Relaxed crystal structures

Na2ZnO2 (P21/c), relaxed in r2SCAN:
{"group": "P2_1/c", "cell": {"a": 7.866, "b": 5.789, "c": 5.901, "beta": 92.59}, "sites": [["Zn", "4e", 0.1132, 0.1216, 0.854], ["Na", "4e", 0.2082, 0.8257, 0.4739], ["Na", "4e", 0.4067, 0.1532, 0.1495], ["O", "4e", 0.0919, 0.0804, 0.2], ["O", "4e", 0.3303, 0.9894, 0.7908]]}

Na2CdO2 (P21/c), relaxed in r2SCAN:
{"group": "P2_1/c", "cell": {"a": 8.382, "b": 6.056, "c": 5.798, "beta": 91.48}, "sites": [["Cd", "4e", 0.1104, 0.138, 0.691], ["Na", "4e", 0.2437, 0.7388, 0.54], ["Na", "4e", 0.4099, 0.1333, 0.1869], ["O", "4e", 0.1273, 0.0106, 0.3018], ["O", "4e", 0.3425, 1.0121, 0.7959]]}

Na2CdO2 (Pccn), relaxed in r2SCAN:
{"group": "Pccn", "cell": {"a": 8.5, "b": 5.93, "c": 6.014}, "sites": [["Cd", "4d", 0.25, 0.75, 0.5453], ["Na", "8e", 0.0979, 0.162, 0.6691], ["O", "8e", 0.1511, 0.986, 0.2993]]}

Na2CdO2 (C2/c), relaxed in r2SCAN:
{"group": "C2/c", "cell": {"a": 10.122, "b": 5.711, "c": 6.118, "beta": 122.38}, "sites": [["Cd", "4e", 0, 0.4495, 0.75], ["Na", "8f", 0.851, 0.9069, 0.7453], ["O", "8f", 0.8993, 0.7325, 0.439]]}

Na2CaO2 (C2/c), relaxed in r2SCAN:
{"group": "C2/c", "cell": {"a": 10.244, "b": 5.858, "c": 6.254, "beta": 123.67}, "sites": [["Ca", "4e", 0, 0.4627, 0.75], ["Na", "8f", 0.8535, 0.9135, 0.7451], ["O", "8f", 0.8972, 0.7307, 0.4327]]}

Na2CdO2 (Pbcn), relaxed in r2SCAN:
{"group": "Pbcn", "cell": {"a": 8.499, "b": 5.725, "c": 5.984}, "sites": [["Cd", "4c", 0, 0.45, 0.75], ["Na", "8d", 0.8487, 0.9019, 0.8882], ["O", "8d", 0.8908, 0.73, 0.5308]]}

Na5TlO4 (P21212), relaxed in r2SCAN:
{"group": "P2_12_12", "cell": {"a": 5.973, "b": 8.493, "c": 5.803}, "sites": [["Tl", "2a", 0, 0, 0.2168], ["Na", "2b", 0, 0.5, 0.7017], ["Na", "4c", 0.1385, 0.8436, 0.6552], ["Na", "4c", 0.3574, 0.1463, 0.8503], ["O", "4c", 0.7928, 0.8857, 0.4832], ["O", "4c", 0.7343, 0.1085, 0.0164]]}

Na5YO4 (P21212), relaxed in r2SCAN:
{"group": "P2_12_12", "cell": {"a": 5.994, "b": 8.663, "c": 5.796}, "sites": [["Y", "2a", 0, 0, 0.224], ["Na", "2b", 0, 0.5, 0.6989], ["Na", "4c", 0.1273, 0.8326, 0.6714], ["Na", "4c", 0.3658, 0.1424, 0.8413], ["O", "4c", 0.7988, 0.8816, 0.4731], ["O", "4c", 0.7407, 0.1108, 0.0243]]}

Na5InO4 (P21212), relaxed in r2SCAN:
{"group": "P2_12_12", "cell": {"a": 5.898, "b": 8.569, "c": 5.729}, "sites": [["In", "2a", 0, 0, 0.223], ["Na", "2b", 0, 0.5, 0.7026], ["Na", "4c", 0.1376, 0.8415, 0.6601], ["Na", "4c", 0.3576, 0.148, 0.8467], ["O", "4c", 0.8006, 0.8834, 0.4714], ["O", "4c", 0.7473, 0.1041, 0.0238]]}

Na2ZnO2 (Pbcn), relaxed in r2SCAN:
{"group": "Pbcn", "cell": {"a": 8.651, "b": 5.465, "c": 5.465}, "sites": [["Zn", "4c", 0, 0.4652, 0.75], ["Na", "8d", 0.8457, 0.8974, 0.8913], ["O", "8d", 0.8977, 0.7091, 0.518]]}

Na2CdO2 (P21/c), relaxed in r2SCAN:
{"group": "P2_1/c", "cell": {"a": 8.398, "b": 5.833, "c": 6.141, "beta": 94.42}, "sites": [["Cd", "4e", 0.11, 0.1399, 0.8399], ["Na", "4e", 0.2494, 0.801, 0.4955], ["Na", "4e", 0.407, 0.1411, 0.1518], ["O", "4e", 0.1293, 0.0093, 0.2045], ["O", "4e", 0.3444, 1.007, 0.7902]]}

Na2CdO2 (P42/nmc), relaxed in r2SCAN:
{"group": "P4_2/nmc", "origin": 1, "cell": {"a": 3.867, "c": 10.037}, "sites": [["Cd", "2a", 0, 0, 0], ["Na", "4c", 0, 0, 0.2937], ["O", "4d", 0, 0.5, 0.1175]]}
